Relaxed structures from a DFT study of OH adsorbed on Rh(211) precovered with 7.5 O per nm²

They can include metastable forms and reference structures, such as a clean host or a free molecule. Learned potentials proposed many of the starting structures, and made any amorphous part.

A slab (HO9Rh72), relaxed in rev-vdW-DF2 with the first 36 atoms held:
82
Lattice="10.4379 0 0 -2.0876 10.227 0 0 0 25" pbc="T T F"
Rh 9.394 0.852 6
Rh 7.307 2.557 6
Rh 5.219 4.261 6
Rh 3.131 5.966 6
Rh 1.044 7.67 6
Rh -1.044 9.375 6
Rh 3.479 0 6.778
Rh 1.392 1.704 6.778
Rh -0.696 3.409 6.778
Rh 7.654 5.114 6.778
Rh 5.567 6.818 6.778
Rh 3.479 8.523 6.778
Rh 5.915 0.852 7.556
Rh 3.827 2.557 7.556
Rh 1.74 4.261 7.556
Rh -0.348 5.966 7.556
Rh 8.002 7.67 7.556
Rh 5.915 9.375 7.556
Rh 0 0 8.334
Rh 8.35 1.704 8.334
Rh 6.263 3.409 8.334
Rh 4.175 5.114 8.334
Rh 2.088 6.818 8.334
Rh 0 8.523 8.334
Rh 2.436 0.852 9.112
Rh 0.348 2.557 9.112
Rh 8.698 4.261 9.112
Rh 6.611 5.966 9.112
Rh 4.523 7.67 9.112
Rh 2.436 9.375 9.112
Rh 6.959 0 9.89
Rh 4.871 1.704 9.89
Rh 2.783 3.409 9.89
Rh 0.696 5.114 9.89
Rh -1.392 6.818 9.89
Rh 6.959 8.523 9.89
Rh 3.123 5.961 10.618
Rh 1.048 7.681 10.605
Rh -1.061 9.366 10.626
Rh 9.386 0.839 10.702
Rh 7.292 2.562 10.688
Rh 5.193 4.254 10.675
Rh 3.476 0.003 11.413
Rh 1.373 1.684 11.414
Rh -0.694 3.402 11.419
Rh 5.559 6.801 11.386
Rh 3.483 8.519 11.415
Rh 7.629 5.079 11.486
Rh 5.944 0.845 12.17
Rh 3.833 2.527 12.152
Rh 1.715 4.26 12.174
Rh -0.351 5.975 12.207
Rh 8.004 7.662 12.186
Rh 5.902 9.382 12.182
Rh 2.07 6.866 12.878
Rh 0.056 8.527 12.886
Rh 4.071 5.155 13.012
Rh 8.334 1.683 13.081
Rh 6.169 3.463 13.113
Rh -2.056 10.141 13.079
Rh 2.448 0.816 13.726
Rh 4.487 7.628 13.727
Rh 2.418 9.329 13.727
Rh 8.665 4.277 13.8
Rh 6.618 6.004 13.756
Rh 0.399 2.544 13.861
Rh 4.825 10.174 14.508
Rh 4.938 1.563 14.626
Rh 2.899 3.296 14.6
Rh 0.948 5.347 14.616
Rh -1.212 7.127 14.626
O 9.027 2.529 14.726
Rh 6.872 8.462 14.653
O 2.902 5.25 14.771
O -1.703 9.05 14.794
O 5.078 3.433 14.862
O 1.712 1.865 15.243
O 5.646 6.997 15.197
O -0.882 5.333 15.263
O 3.03 10.036 15.462
H 8.91 0.467 15.998
O 6.202 9.933 16

A slab (HO9Rh72), relaxed in rev-vdW-DF2 with the first 36 atoms held:
82
Lattice="10.4379 0 0 -2.0876 10.227 0 0 0 25" pbc="T T F"
Rh 9.394 0.852 6
Rh 7.307 2.557 6
Rh 5.219 4.261 6
Rh 3.131 5.966 6
Rh 1.044 7.67 6
Rh -1.044 9.375 6
Rh 3.479 0 6.778
Rh 1.392 1.704 6.778
Rh -0.696 3.409 6.778
Rh 7.654 5.114 6.778
Rh 5.567 6.818 6.778
Rh 3.479 8.523 6.778
Rh 5.915 0.852 7.556
Rh 3.827 2.557 7.556
Rh 1.74 4.261 7.556
Rh -0.348 5.966 7.556
Rh 8.002 7.67 7.556
Rh 5.915 9.375 7.556
Rh 0 0 8.334
Rh 8.35 1.704 8.334
Rh 6.263 3.409 8.334
Rh 4.175 5.114 8.334
Rh 2.088 6.818 8.334
Rh 0 8.523 8.334
Rh 2.436 0.852 9.112
Rh 0.348 2.557 9.112
Rh 8.698 4.261 9.112
Rh 6.611 5.966 9.112
Rh 4.523 7.67 9.112
Rh 2.436 9.375 9.112
Rh 6.959 0 9.89
Rh 4.871 1.704 9.89
Rh 2.783 3.409 9.89
Rh 0.696 5.114 9.89
Rh -1.392 6.818 9.89
Rh 6.959 8.523 9.89
Rh 5.214 4.242 10.63
Rh 3.142 5.971 10.604
Rh 1.04 7.66 10.616
Rh 9.401 0.839 10.688
Rh 7.296 2.548 10.704
Rh -1.047 9.348 10.673
Rh 9.736 3.411 11.418
Rh 7.639 5.09 11.416
Rh 5.573 6.818 11.413
Rh 3.474 8.525 11.414
Rh 1.376 10.215 11.382
Rh 1.363 1.675 11.484
Rh 5.924 0.844 12.183
Rh 3.82 2.557 12.194
Rh 1.751 4.266 12.201
Rh -0.346 5.942 12.176
Rh 7.971 7.671 12.152
Rh 5.898 9.409 12.183
Rh 4.17 5.176 12.891
Rh 2.135 6.809 12.879
Rh 0.062 8.428 13.01
Rh 8.333 1.69 13.082
Rh 6.17 3.421 13.091
Rh -2.016 10.148 13.113
Rh 2.455 0.847 13.742
Rh 6.574 5.972 13.726
Rh 4.48 7.643 13.722
Rh 2.403 9.332 13.72
Rh 0.384 2.533 13.799
Rh 8.673 4.312 13.876
Rh 4.824 10.182 14.513
Rh 4.802 1.608 14.644
Rh 3.045 3.648 14.619
Rh 0.87 5.41 14.619
Rh 8.909 6.917 14.603
Rh 6.804 8.564 14.628
O 9.053 2.534 14.706
O 5.024 3.55 14.795
O 0.389 7.306 14.773
O -1.83 9.073 14.865
O 3.629 0.109 15.198
O 7.745 5.47 15.247
O 1.226 3.619 15.277
O 5.047 8.396 15.463
O 6.303 1.165 16.058
H 5.912 0.601 16.757

A slab (HO9Rh72), relaxed in rev-vdW-DF2 with the first 36 atoms held:
82
Lattice="10.4379 0 0 -2.0876 10.227 0 0 0 25" pbc="T T F"
Rh 9.394 0.852 6
Rh 7.307 2.557 6
Rh 5.219 4.261 6
Rh 3.131 5.966 6
Rh 1.044 7.67 6
Rh -1.044 9.375 6
Rh 3.479 0 6.778
Rh 1.392 1.704 6.778
Rh -0.696 3.409 6.778
Rh 7.654 5.114 6.778
Rh 5.567 6.818 6.778
Rh 3.479 8.523 6.778
Rh 5.915 0.852 7.556
Rh 3.827 2.557 7.556
Rh 1.74 4.261 7.556
Rh -0.348 5.966 7.556
Rh 8.002 7.67 7.556
Rh 5.915 9.375 7.556
Rh 0 0 8.334
Rh 8.35 1.704 8.334
Rh 6.263 3.409 8.334
Rh 4.175 5.114 8.334
Rh 2.088 6.818 8.334
Rh 0 8.523 8.334
Rh 2.436 0.852 9.112
Rh 0.348 2.557 9.112
Rh 8.698 4.261 9.112
Rh 6.611 5.966 9.112
Rh 4.523 7.67 9.112
Rh 2.436 9.375 9.112
Rh 6.959 0 9.89
Rh 4.871 1.704 9.89
Rh 2.783 3.409 9.89
Rh 0.696 5.114 9.89
Rh -1.392 6.818 9.89
Rh 6.959 8.523 9.89
Rh 7.321 2.556 10.615
Rh 5.22 4.245 10.618
Rh 9.398 0.825 10.682
Rh 3.134 5.937 10.67
Rh 1.063 7.652 10.673
Rh -1.039 9.355 10.657
Rh 3.472 0.01 11.411
Rh 1.369 1.685 11.418
Rh 9.732 3.4 11.429
Rh 7.639 5.127 11.422
Rh 5.554 6.811 11.38
Rh 3.446 8.505 11.481
Rh 5.926 0.868 12.193
Rh 3.827 2.537 12.167
Rh 1.7 4.259 12.158
Rh -0.368 5.987 12.17
Rh 7.991 7.676 12.187
Rh 5.887 9.399 12.187
Rh 6.326 3.391 12.894
Rh 8.362 1.718 13.001
Rh 4.26 5.019 12.996
Rh 0.083 8.493 12.997
Rh 2.145 6.727 13.102
Rh -2.06 10.153 13.098
Rh 8.627 4.241 13.715
Rh 6.586 5.987 13.74
Rh 4.504 7.638 13.722
Rh 0.275 2.55 13.754
Rh 2.506 9.399 13.819
Rh 2.434 0.963 13.867
Rh 7.006 0.137 14.503
Rh 4.971 2.059 14.64
Rh 2.597 3.57 14.623
Rh 0.482 5.267 14.63
Rh -1.438 7.104 14.639
O 0.732 9.392 14.637
Rh 6.758 8.486 14.7
O 4.529 3.962 14.761
O -1.832 9.053 14.816
O 2.316 5.661 14.866
O 5.604 6.956 15.206
O 1.466 2.085 15.257
O 9.114 5.255 15.339
O 5.269 0.308 15.379
O 6.148 9.892 16.103
H 8.955 0.323 16.201

A slab (O8Rh72), relaxed in rev-vdW-DF2 with the first 36 atoms held:
80
Lattice="10.4379 0 0 -2.0876 10.227 0 0 0 25" pbc="T T F"
Rh 9.394 0.852 6
Rh 7.307 2.557 6
Rh 5.219 4.261 6
Rh 3.131 5.966 6
Rh 1.044 7.67 6
Rh -1.044 9.375 6
Rh 3.479 0 6.778
Rh 1.392 1.704 6.778
Rh -0.696 3.409 6.778
Rh 7.654 5.114 6.778
Rh 5.567 6.818 6.778
Rh 3.479 8.523 6.778
Rh 5.915 0.852 7.556
Rh 3.827 2.557 7.556
Rh 1.74 4.261 7.556
Rh -0.348 5.966 7.556
Rh 8.002 7.67 7.556
Rh 5.915 9.375 7.556
Rh 0 0 8.334
Rh 8.35 1.704 8.334
Rh 6.263 3.409 8.334
Rh 4.175 5.114 8.334
Rh 2.088 6.818 8.334
Rh 0 8.523 8.334
Rh 2.436 0.852 9.112
Rh 0.348 2.557 9.112
Rh 8.698 4.261 9.112
Rh 6.611 5.966 9.112
Rh 4.523 7.67 9.112
Rh 2.436 9.375 9.112
Rh 6.959 0 9.89
Rh 4.871 1.704 9.89
Rh 2.783 3.409 9.89
Rh 0.696 5.114 9.89
Rh -1.392 6.818 9.89
Rh 6.959 8.523 9.89
Rh 3.121 5.959 10.617
Rh 1.046 7.682 10.603
Rh -1.061 9.37 10.632
Rh 9.385 0.84 10.705
Rh 7.296 2.564 10.685
Rh 5.193 4.253 10.674
Rh 3.473 0.005 11.415
Rh 1.372 1.688 11.416
Rh -0.695 3.402 11.418
Rh 5.557 6.798 11.383
Rh 3.479 8.515 11.412
Rh 7.635 5.08 11.481
Rh 5.938 0.86 12.156
Rh 3.832 2.524 12.155
Rh 1.711 4.258 12.174
Rh -0.352 5.978 12.202
Rh 8.017 7.659 12.168
Rh 5.897 9.383 12.183
Rh 2.061 6.859 12.873
Rh 0.061 8.534 12.902
Rh 4.063 5.147 13.009
Rh 8.33 1.687 13.094
Rh 6.173 3.475 13.121
Rh -2.061 10.146 13.09
Rh 2.449 0.816 13.734
Rh 4.484 7.63 13.713
Rh 2.413 9.325 13.726
Rh 8.667 4.294 13.81
Rh 6.59 5.981 13.751
Rh 0.391 2.54 13.871
Rh 4.843 10.136 14.473
Rh 4.947 1.565 14.633
Rh 2.894 3.299 14.601
Rh 0.947 5.343 14.615
Rh -1.233 7.127 14.622
Rh 6.839 8.474 14.561
O 9.015 2.558 14.72
O 2.905 5.252 14.767
O -1.776 9.043 14.822
O 5.083 3.431 14.868
O 1.712 1.865 15.245
O 5.658 7.03 15.2
O -0.873 5.343 15.281
O 3.115 10.045 15.454
